Relaxed structures from a DFT study of the reaction CH3C(C)C(C)CH2* → CH2C(C)C(C)CH2* + H* on Ru(0001) precovered with 3.9 O per nm²

They can include metastable forms and reference structures, such as a clean host or a free molecule. Learned potentials proposed many of the starting structures, and made any amorphous part.

A slab (O4Ru64), relaxed in rev-vdW-DF2 with the first 32 atoms held:
68
Lattice="10.8425 0 0 -5.4212 9.3898 0 0 0 25" pbc="T T F"
Ru 0 1.565 6
Ru 2.711 1.565 6
Ru 5.421 1.565 6
Ru 8.132 1.565 6
Ru -1.355 3.912 6
Ru 1.355 3.912 6
Ru 4.066 3.912 6
Ru 6.777 3.912 6
Ru -2.711 6.26 6
Ru 0 6.26 6
Ru 2.711 6.26 6
Ru 5.421 6.26 6
Ru -4.066 8.607 6
Ru -1.355 8.607 6
Ru 1.355 8.607 6
Ru 4.066 8.607 6
Ru 1.355 0.783 8.138
Ru 4.066 0.783 8.138
Ru 6.777 0.783 8.138
Ru 9.487 0.783 8.138
Ru 0 3.13 8.138
Ru 2.711 3.13 8.138
Ru 5.421 3.13 8.138
Ru 8.132 3.13 8.138
Ru -1.355 5.477 8.138
Ru 1.355 5.477 8.138
Ru 4.066 5.477 8.138
Ru 6.777 5.477 8.138
Ru -2.711 7.825 8.138
Ru 0 7.825 8.138
Ru 2.711 7.825 8.138
Ru 5.421 7.825 8.138
Ru -1.349 3.906 10.234
Ru 0.015 1.576 10.305
Ru 2.704 1.574 10.27
Ru 5.432 1.573 10.268
Ru 8.12 1.58 10.3
Ru 1.353 3.899 10.276
Ru 4.072 3.906 10.272
Ru 6.788 3.897 10.273
Ru -2.69 6.264 10.293
Ru -0.016 6.266 10.291
Ru 2.72 6.275 10.279
Ru 5.412 6.277 10.28
Ru -4.066 8.596 10.252
Ru -1.351 8.59 10.292
Ru 1.37 8.597 10.251
Ru 4.07 8.587 10.262
Ru 4.069 0.832 12.305
Ru 2.683 3.139 12.333
Ru 5.455 3.133 12.332
Ru 4.063 5.449 12.329
Ru 1.409 5.475 12.311
Ru 6.725 5.471 12.309
Ru 9.484 0.807 12.374
Ru 1.385 0.874 12.389
Ru 6.746 0.875 12.388
Ru 0.08 3.079 12.392
Ru 8.057 3.084 12.391
Ru -1.355 5.56 12.4
Ru -2.624 7.78 12.394
Ru -0.08 7.782 12.393
Ru 2.736 7.778 12.44
Ru 5.399 7.784 12.438
O -1.351 3.907 13.526
O -3.956 8.636 13.556
O 1.258 8.641 13.556
O 4.069 8.687 13.649
